Relaxed structures from a DFT study of Mg on Si's site at the Frank partial of interstitial type in Si (Fd-3m)

They can include metastable forms and reference structures, such as a clean host or a free molecule. Learned potentials proposed many of the starting structures, and made any amorphous part.

The defect in the dipole's cell (MgSi623), relaxed in r2SCAN:
624
Lattice="20.0514 -20.3168 -0.0005 20.2121 20.3168 -0.0013 0 0 15.3992" pbc="T T T"
Si 25.353 -12.394 0.017
Si 25.373 -10.05 0.05
Si 18.651 -9.76 0.02
Si 14.12 -9.16 0.01
Si 20.902 -9.009 0.036
Si 14.139 -6.769 0.044
Si 32.312 -4.031 0.002
Si 25.566 6.796 0.032
Si 18.799 9.018 0.034
Si 25.581 9.188 -0.001
Si 21.047 9.771 0.014
Si 14.339 12.385 0.018
Si 27.657 -9.524 0.088
Si 27.658 -7.142 0.096
Si 20.935 -6.656 0.069
Si 29.912 -6.549 0.093
Si 23.218 -5.965 0.083
Si 16.375 -5.897 0.065
Si 29.98 -4.141 0.113
Si 23.274 -3.588 0.112
Si 16.391 -3.517 0.112
Si 25.575 -2.891 0.126
Si 11.802 -2.811 0.12
Si 18.671 -2.738 0.116
Mg 30.648 -0.137 0.13
Si 21.045 2.75 0.111
Si 27.922 2.876 0.114
Si 23.323 3.534 0.098
Si 16.454 3.599 0.129
Si 23.333 5.915 0.054
Si 16.497 5.974 0.091
Si 9.775 6.559 0.125
Si 18.775 6.667 0.069
Si 12.039 7.139 0.11
Si 12.038 9.521 0.09
Si 14.325 10.044 0.052
Si 25.628 -0.477 0.194
Si 18.725 -0.367 0.177
Si 21.005 0.378 0.168
Si 14.166 2.892 0.16
Si 9.754 4.162 0.174
Si 27.908 0.382 0.294
Si 14.177 0.471 0.273
Si 11.913 -0.295 0.427
Si 8.294 -1.334 1.479
Si 6.006 -1.134 1.605
Si 33.766 -1.134 1.707
Si 5.942 1.127 1.662
Si 33.766 1.139 1.718
Si 31.555 1.602 1.651
Si 3.831 1.956 1.749
Si 37.772 1.974 1.742
Si 22.075 18.353 1.742
Si 19.715 -19.146 1.759
Si 6.385 -4.761 1.845
Si 8.504 -3.63 1.844
Si 35.873 -1.948 1.797
Si 22.127 16.011 1.841
Si 19.925 19.158 1.764
Si 24.11 -16.062 1.877
Si 17.544 -16 1.851
Si 19.742 -15.207 1.865
Si 26.439 -13.252 1.942
Si 13.106 -13.155 1.888
Si 19.749 -12.874 1.904
Si 15.283 -12.203 1.901
Si 21.984 -12.145 1.921
Si 15.286 -9.853 1.933
Si 10.812 -9.567 1.898
Si 17.514 -9.006 1.949
Si 10.858 -7.189 1.892
Si 33.364 -4.797 1.943
Si 35.641 -4.249 1.887
Si 31.22 3.827 1.938
Si 6.356 4.739 1.901
Si 33.346 4.853 1.872
Si 28.844 7.224 1.89
Si 22.197 9.033 1.941
Si 28.889 9.602 1.893
Si 24.424 9.894 1.921
Si 17.706 12.151 1.919
Si 24.432 12.252 1.888
Si 19.939 12.883 1.898
Si 26.614 13.23 1.869
Si 19.935 15.215 1.86
Si 28.74 -10.442 2.019
Si 22.013 -9.809 1.958
Si 24.289 -9.181 1.977
Si 31.002 -7.488 2.012
Si 24.318 -6.816 2.007
Si 17.532 -6.647 1.985
Si 26.6 -6.201 2.025
Si 12.982 -6.029 1.973
Si 19.796 -5.875 1.997
Si 26.658 -3.792 2.05
Si 12.971 -3.593 2.035
Si 19.834 -3.512 2.032
Si 22.128 -2.783 2.04
Si 15.234 -2.736 2.044
Si 24.486 2.756 2.025
Si 19.889 3.528 2.032
Si 26.733 3.633 2.021
Si 19.919 5.892 1.996
Si 26.723 6.066 1.963
Si 13.107 6.204 2.038
Si 22.181 6.671 1.976
Si 15.388 6.819 2.013
Si 8.692 7.495 2.034
Si 15.412 9.18 1.98
Si 17.685 9.815 1.956
Si 10.953 10.447 2.014
Si 13.267 13.211 1.965
Si 28.941 -3.151 2.086
Si 22.183 -0.407 2.078
Si 17.58 0.419 2.108
Si 24.473 0.356 2.106
Si 17.6 2.795 2.055
Si 10.788 3.155 2.133
Si 13.068 3.797 2.075
Si 15.31 -0.341 2.169
Si 28.885 -0.703 2.381
Si 10.87 0.718 2.428
Si 8.815 -0.063 3.343
Si 30.921 0.136 3.338
Si 5.026 -1.922 3.553
Si 32.553 -1.575 3.62
Si 7.134 1.597 3.587
Si 34.729 1.944 3.638
Si 20.736 -18.344 3.693
Si 2.869 -1.157 3.659
Si 36.871 -1.144 3.712
Si 2.825 1.157 3.672
Si 36.864 1.169 3.709
Si 18.948 18.348 3.711
Si 20.82 -16.002 3.787
Si 23.038 -15.265 3.804
Si 16.473 -15.222 3.791
Si 23.074 -12.951 3.844
Si 16.437 -12.9 3.823
Si 18.648 -12.095 3.836
Si 11.958 -10.216 3.829
Si 9.71 -6.535 3.808
Si 5.18 -4.211 3.761
Si 9.728 -4.145 3.792
Si 32.261 -3.869 3.822
Si 7.437 3.881 3.823
Si 29.948 4.241 3.846
Si 34.524 4.235 3.784
Si 29.974 6.611 3.83
Si 32.126 7.741 3.813
Si 27.742 10.259 3.82
Si 21.052 12.112 3.826
Si 27.785 12.623 3.799
Si 23.263 12.925 3.808
Si 16.62 12.95 3.846
Si 23.225 15.246 3.77
Si 16.655 15.265 3.81
Si 18.869 16.006 3.788
Si 25.354 -12.393 3.868
Si 25.374 -10.05 3.9
Si 18.655 -9.754 3.871
Si 27.659 -9.522 3.94
Si 14.122 -9.156 3.861
Si 20.903 -9.007 3.887
Si 27.661 -7.139 3.949
Si 14.14 -6.766 3.895
Si 20.932 -6.656 3.92
Si 23.211 -5.968 3.934
Si 16.377 -5.895 3.914
Si 23.322 3.532 3.944
Si 23.333 5.914 3.903
Si 16.497 5.973 3.94
Si 18.775 6.667 3.917
Si 25.563 6.8 3.883
Si 18.8 9.018 3.883
Si 25.581 9.191 3.851
Si 12.037 9.522 3.938
Si 21.047 9.772 3.862
Si 14.327 10.031 3.911
Si 14.347 12.367 3.884
Si 29.925 -6.559 3.955
Si 29.95 -4.161 3.993
Si 23.264 -3.591 3.964
Si 16.393 -3.516 3.96
Si 25.554 -2.883 3.981
Si 11.802 -2.811 3.97
Si 18.675 -2.738 3.961
Si 18.735 -0.367 4.016
Si 21.019 0.378 4
Si 21.045 2.75 3.958
Si 14.165 2.891 4.008
Si 27.906 2.859 3.951
Si 16.453 3.599 3.977
Si 9.752 4.161 4.024
Si 9.773 6.558 3.975
Si 12.038 7.139 3.959
Si 25.559 -0.459 4.079
Si 14.175 0.47 4.12
Si 27.817 0.335 4.215
Si 11.913 -0.296 4.274
Si 8.289 -1.334 5.33
Si 31.396 1.363 5.342
Si 6 -1.134 5.458
Si 5.928 1.127 5.518
Si 33.684 1.152 5.502
Si 19.766 -19.148 5.639
Si 35.849 -1.948 5.622
Si 33.742 -1.11 5.554
Si 3.811 1.953 5.61
Si 37.843 1.986 5.639
Si 22.093 18.35 5.603
Si 19.95 19.158 5.631
Si 24.106 -16.064 5.729
Si 17.563 -15.99 5.712
Si 19.756 -15.201 5.722
Si 13.083 -13.201 5.731
Si 10.859 -7.186 5.745
Si 6.384 -4.761 5.696
Si 33.336 -4.738 5.747
Si 35.63 -4.25 5.728
Si 8.503 -3.629 5.694
Si 31.193 3.661 5.71
Si 33.311 4.79 5.71
Si 24.43 12.256 5.738
Si 26.614 13.231 5.72
Si 19.943 15.212 5.715
Si 22.135 16.008 5.694
Si 26.436 -13.253 5.793
Si 19.755 -12.87 5.758
Si 15.267 -12.228 5.751
Si 21.989 -12.144 5.774
Si 15.276 -9.87 5.783
Si 22.013 -9.808 5.809
Si 10.812 -9.562 5.753
Si 24.288 -9.182 5.828
Si 17.505 -9.016 5.799
Si 17.524 -6.655 5.836
Si 12.983 -6.027 5.824
Si 19.787 -5.881 5.848
Si 6.352 4.738 5.751
Si 19.917 5.892 5.844
Si 26.718 6.064 5.812
Si 22.178 6.672 5.823
Si 28.828 7.249 5.757
Si 22.195 9.034 5.79
Si 15.415 9.172 5.834
Si 28.883 9.62 5.754
Si 17.688 9.812 5.808
Si 24.421 9.9 5.77
Si 17.711 12.148 5.772
Si 19.943 12.88 5.751
Si 13.256 13.251 5.791
Si 28.74 -10.444 5.869
Si 31.003 -7.497 5.869
Si 24.313 -6.819 5.856
Si 26.593 -6.203 5.875
Si 26.633 -3.795 5.901
Si 12.972 -3.592 5.885
Si 19.823 -3.518 5.883
Si 28.91 -3.15 5.944
Si 22.112 -2.787 5.891
Si 15.235 -2.736 5.893
Si 22.14 -0.41 5.94
Si 17.582 0.418 5.95
Si 17.599 2.794 5.902
Si 24.472 2.754 5.877
Si 19.885 3.528 5.878
Si 26.727 3.624 5.865
Si 13.069 3.796 5.925
Si 13.107 6.203 5.887
Si 15.391 6.813 5.865
Si 8.69 7.493 5.885
Si 10.955 10.44 5.866
Si 15.312 -0.342 6.014
Si 24.406 0.355 5.973
Si 10.789 3.154 5.983
Si 28.83 -0.706 6.213
Si 10.874 0.717 6.277
Si 8.82 -0.064 7.19
Si 30.862 0.073 7.176
Si 5.029 -1.922 7.411
Si 7.142 1.598 7.431
Si 32.534 -1.59 7.464
Si 2.873 -1.156 7.523
Si 36.839 -1.145 7.547
Si 2.821 1.156 7.549
Si 36.798 1.168 7.531
Si 34.646 1.94 7.458
Si 20.73 -18.346 7.587
Si 20.82 -16.003 7.647
Si 16.461 -15.229 7.641
Si 5.181 -4.211 7.614
Si 9.729 -4.144 7.642
Si 29.962 4.177 7.648
Si 34.505 4.231 7.63
Si 23.226 15.245 7.626
Si 18.862 16.01 7.633
Si 18.925 18.353 7.555
Si 23.039 -15.266 7.659
Si 23.073 -12.952 7.697
Si 16.428 -12.907 7.673
Si 25.353 -12.395 7.719
Si 18.641 -12.1 7.686
Si 11.958 -10.23 7.677
Si 18.649 -9.76 7.722
Si 14.119 -9.164 7.711
Si 20.898 -9.012 7.737
Si 14.138 -6.772 7.746
Si 9.709 -6.533 7.659
Si 32.252 -3.881 7.667
Si 7.439 3.882 7.672
Si 29.986 6.568 7.657
Si 25.554 6.806 7.727
Si 32.124 7.721 7.659
Si 18.801 9.016 7.735
Si 25.576 9.195 7.698
Si 21.048 9.769 7.714
Si 27.736 10.267 7.677
Si 21.053 12.11 7.679
Si 14.341 12.388 7.714
Si 27.783 12.628 7.654
Si 23.264 12.924 7.662
Si 16.618 12.953 7.692
Si 16.648 15.267 7.653
Si 25.372 -10.052 7.751
Si 27.657 -9.525 7.79
Si 27.655 -7.143 7.798
Si 20.925 -6.661 7.77
Si 29.919 -6.563 7.806
Si 23.204 -5.974 7.784
Si 16.373 -5.9 7.765
Si 29.938 -4.165 7.836
Si 23.247 -3.597 7.815
Si 16.389 -3.52 7.811
Si 25.531 -2.889 7.832
Si 11.804 -2.811 7.821
Si 18.668 -2.741 7.814
Si 21.033 2.75 7.807
Si 27.891 2.837 7.795
Si 23.306 3.537 7.79
Si 16.456 3.594 7.828
Si 23.325 5.918 7.752
Si 16.499 5.968 7.791
Si 9.775 6.558 7.825
Si 18.776 6.664 7.769
Si 12.04 7.138 7.809
Si 12.039 9.519 7.788
Si 14.325 10.045 7.75
Si 25.516 -0.464 7.926
Si 18.712 -0.369 7.87
Si 20.984 0.378 7.854
Si 14.167 2.891 7.858
Si 9.753 4.161 7.873
Si 27.769 0.31 8.045
Si 14.181 0.47 7.97
Si 11.918 -0.296 8.124
Si 31.376 1.354 9.139
Si 8.299 -1.333 9.179
Si 6.012 -1.134 9.309
Si 33.723 -1.119 9.403
Si 5.951 1.127 9.367
Si 33.655 1.143 9.357
Si 19.676 -19.147 9.503
Si 6.386 -4.758 9.549
Si 8.505 -3.628 9.545
Si 35.834 -1.948 9.47
Si 3.841 1.956 9.46
Si 37.718 1.967 9.511
Si 31.179 3.645 9.547
Si 22.126 16.011 9.544
Si 22.068 18.354 9.454
Si 19.916 19.158 9.484
Si 24.113 -16.061 9.58
Si 17.536 -16.005 9.566
Si 19.736 -15.212 9.574
Si 26.44 -13.252 9.643
Si 13.078 -13.216 9.583
Si 19.742 -12.88 9.609
Si 15.259 -12.236 9.601
Si 21.979 -12.151 9.624
Si 15.273 -9.878 9.633
Si 10.811 -9.572 9.6
Si 10.858 -7.192 9.593
Si 33.34 -4.75 9.588
Si 35.629 -4.251 9.574
Si 6.357 4.74 9.602
Si 33.299 4.771 9.566
Si 28.84 7.217 9.592
Si 22.196 9.032 9.643
Si 28.887 9.597 9.595
Si 24.422 9.895 9.623
Si 17.707 12.151 9.621
Si 24.431 12.252 9.59
Si 19.939 12.883 9.6
Si 13.258 13.243 9.635
Si 26.612 13.234 9.573
Si 19.934 15.215 9.564
Si 28.741 -10.443 9.719
Si 22.006 -9.816 9.659
Si 24.281 -9.189 9.678
Si 17.501 -9.021 9.65
Si 31.005 -7.499 9.717
Si 24.305 -6.827 9.706
Si 17.522 -6.659 9.687
Si 26.584 -6.213 9.725
Si 12.981 -6.031 9.674
Si 19.785 -5.885 9.7
Si 26.617 -3.809 9.745
Si 12.971 -3.594 9.735
Si 19.819 -3.521 9.736
Si 22.107 -2.789 9.745
Si 15.234 -2.738 9.745
Si 24.455 2.757 9.719
Si 19.887 3.527 9.734
Si 26.702 3.64 9.689
Si 19.918 5.891 9.697
Si 26.71 6.069 9.651
Si 13.108 6.202 9.737
Si 22.179 6.67 9.678
Si 15.391 6.815 9.71
Si 8.693 7.495 9.735
Si 15.414 9.176 9.674
Si 17.686 9.814 9.656
Si 10.956 10.439 9.715
Si 28.889 -3.167 9.784
Si 22.111 -0.412 9.786
Si 17.58 0.418 9.81
Si 24.362 0.359 9.808
Si 17.6 2.793 9.757
Si 10.79 3.154 9.832
Si 13.07 3.796 9.774
Si 15.311 -0.342 9.869
Si 28.786 -0.723 10.015
Si 10.879 0.718 10.126
Si 30.824 0.027 10.938
Si 8.827 -0.066 11.042
Si 5.029 -1.922 11.254
Si 32.51 -1.613 11.311
Si 7.152 1.597 11.285
Si 20.739 -18.345 11.403
Si 2.873 -1.157 11.363
Si 36.797 -1.15 11.414
Si 2.828 1.155 11.377
Si 36.662 1.161 11.43
Si 34.448 1.874 11.417
Si 18.894 18.356 11.411
Si 20.82 -16.003 11.491
Si 16.43 -15.255 11.495
Si 23.038 -15.264 11.507
Si 23.074 -12.951 11.545
Si 16.41 -12.928 11.526
Si 18.626 -12.112 11.537
Si 11.958 -10.232 11.526
Si 9.709 -6.535 11.507
Si 5.179 -4.21 11.463
Si 9.729 -4.145 11.492
Si 32.258 -3.905 11.505
Si 7.441 3.882 11.523
Si 29.954 4.161 11.492
Si 34.466 4.185 11.498
Si 29.992 6.557 11.506
Si 32.122 7.719 11.508
Si 25.581 9.188 11.55
Si 27.741 10.257 11.519
Si 21.051 12.112 11.528
Si 27.786 12.621 11.499
Si 23.262 12.924 11.511
Si 16.615 12.955 11.543
Si 23.224 15.246 11.472
Si 16.641 15.27 11.507
Si 18.853 16.011 11.484
Si 25.354 -12.394 11.568
Si 25.373 -10.05 11.6
Si 18.643 -9.769 11.572
Si 27.658 -9.524 11.64
Si 14.117 -9.166 11.561
Si 20.894 -9.016 11.587
Si 27.66 -7.141 11.647
Si 14.138 -6.773 11.596
Si 20.924 -6.664 11.621
Si 23.204 -5.974 11.635
Si 16.373 -5.9 11.616
Si 27.86 2.869 11.611
Si 23.331 5.915 11.606
Si 16.497 5.974 11.64
Si 18.775 6.666 11.619
Si 25.563 6.796 11.583
Si 18.799 9.017 11.584
Si 12.039 9.518 11.638
Si 21.046 9.771 11.564
Si 14.327 10.035 11.595
Si 14.343 12.372 11.556
Si 29.922 -6.566 11.654
Si 29.947 -4.169 11.67
Si 23.252 -3.599 11.668
Si 16.389 -3.519 11.663
Si 25.539 -2.89 11.68
Si 11.803 -2.811 11.67
Si 18.669 -2.74 11.667
Si 25.466 -0.471 11.746
Si 18.721 -0.368 11.729
Si 20.998 0.377 11.72
Si 21.042 2.75 11.663
Si 14.166 2.892 11.709
Si 23.319 3.534 11.65
Si 16.454 3.599 11.679
Si 9.755 4.162 11.723
Si 9.776 6.558 11.674
Si 12.04 7.137 11.658
Si 27.672 0.377 11.775
Si 14.179 0.471 11.823
Si 11.917 -0.295 11.976
Si 8.296 -1.336 13.028
Si 30.95 1.144 13.035
Si 6.008 -1.133 13.156
Si 5.945 1.127 13.212
Si 19.718 -19.15 13.317
Si 35.765 -1.934 13.33
Si 33.61 -1.177 13.317
Si 33.333 1.068 13.322
Si 3.832 1.955 13.3
Si 37.776 1.969 13.307
Si 22.078 18.35 13.295
Si 19.929 19.156 13.319
Si 24.111 -16.063 13.427
Si 17.545 -16.004 13.408
Si 19.742 -15.206 13.419
Si 10.811 -9.568 13.447
Si 10.858 -7.19 13.441
Si 6.385 -4.762 13.395
Si 33.342 -4.789 13.43
Si 35.618 -4.246 13.426
Si 8.505 -3.631 13.394
Si 31.094 3.524 13.409
Si 33.238 4.725 13.411
Si 33.262 7.071 13.434
Si 28.847 7.223 13.439
Si 28.888 9.6 13.442
Si 24.431 12.252 13.438
Si 19.938 12.884 13.449
Si 26.614 13.229 13.419
Si 19.933 15.216 13.412
Si 22.127 16.009 13.392
Si 26.438 -13.254 13.492
Si 19.75 -12.873 13.455
Si 15.24 -12.253 13.45
Si 21.987 -12.141 13.472
Si 15.266 -9.888 13.482
Si 22.018 -9.802 13.508
Si 24.298 -9.169 13.526
Si 17.496 -9.026 13.499
Si 17.521 -6.661 13.536
Si 12.981 -6.029 13.523
Si 19.786 -5.885 13.549
Si 6.356 4.738 13.451
Si 19.918 5.892 13.547
Si 26.726 6.061 13.509
Si 22.18 6.671 13.527
Si 22.196 9.033 13.491
Si 15.412 9.18 13.528
Si 17.685 9.815 13.506
Si 24.423 9.895 13.472
Si 17.705 12.151 13.47
Si 13.258 13.216 13.476
Si 28.739 -10.446 13.568
Si 31 -7.503 13.568
Si 24.333 -6.798 13.554
Si 26.623 -6.172 13.572
Si 26.698 -3.743 13.591
Si 12.971 -3.593 13.585
Si 19.823 -3.52 13.586
Si 29 -3.05 13.595
Si 22.115 -2.788 13.597
Si 15.234 -2.736 13.595
Si 28.916 -0.482 13.619
Si 17.599 2.795 13.606
Si 24.483 2.755 13.581
Si 19.888 3.528 13.585
Si 26.741 3.624 13.566
Si 13.07 3.797 13.625
Si 13.107 6.204 13.588
Si 15.389 6.819 13.563
Si 8.691 7.492 13.584
Si 10.953 10.436 13.565
Si 22.147 -0.411 13.653
Si 15.31 -0.341 13.72
Si 17.579 0.419 13.662
Si 24.421 0.355 13.684
Si 10.79 3.155 13.683
Si 10.875 0.718 13.976
Si 8.822 -0.065 14.891
Si 5.028 -1.923 15.102
Si 7.146 1.597 15.132
Si 34.564 1.914 15.133
Si 20.739 -18.345 15.243
Si 2.873 -1.157 15.209
Si 36.815 -1.151 15.239
Si 2.828 1.155 15.223
Si 36.741 1.163 15.201
Si 18.908 18.356 15.242
Si 20.821 -16.003 15.337
Si 16.438 -15.241 15.332
Si 5.18 -4.212 15.311
Si 9.729 -4.146 15.341
Si 32.53 -1.776 15.272
Si 34.475 4.212 15.318
Si 27.786 12.621 15.348
Si 23.224 15.245 15.321
Si 18.855 16.012 15.331
Si 23.039 -15.265 15.354
Si 23.074 -12.951 15.393
Si 16.421 -12.914 15.367
Si 18.636 -12.103 15.382
Si 11.959 -10.224 15.373
Si 9.71 -6.535 15.357
Si 7.44 3.882 15.372
Si 29.994 4.178 15.385
Si 29.998 6.571 15.354
Si 32.126 7.731 15.362
Si 27.742 10.257 15.368
Si 21.051 12.112 15.376
Si 23.262 12.924 15.359
Si 16.615 12.956 15.391
Si 16.641 15.271 15.353
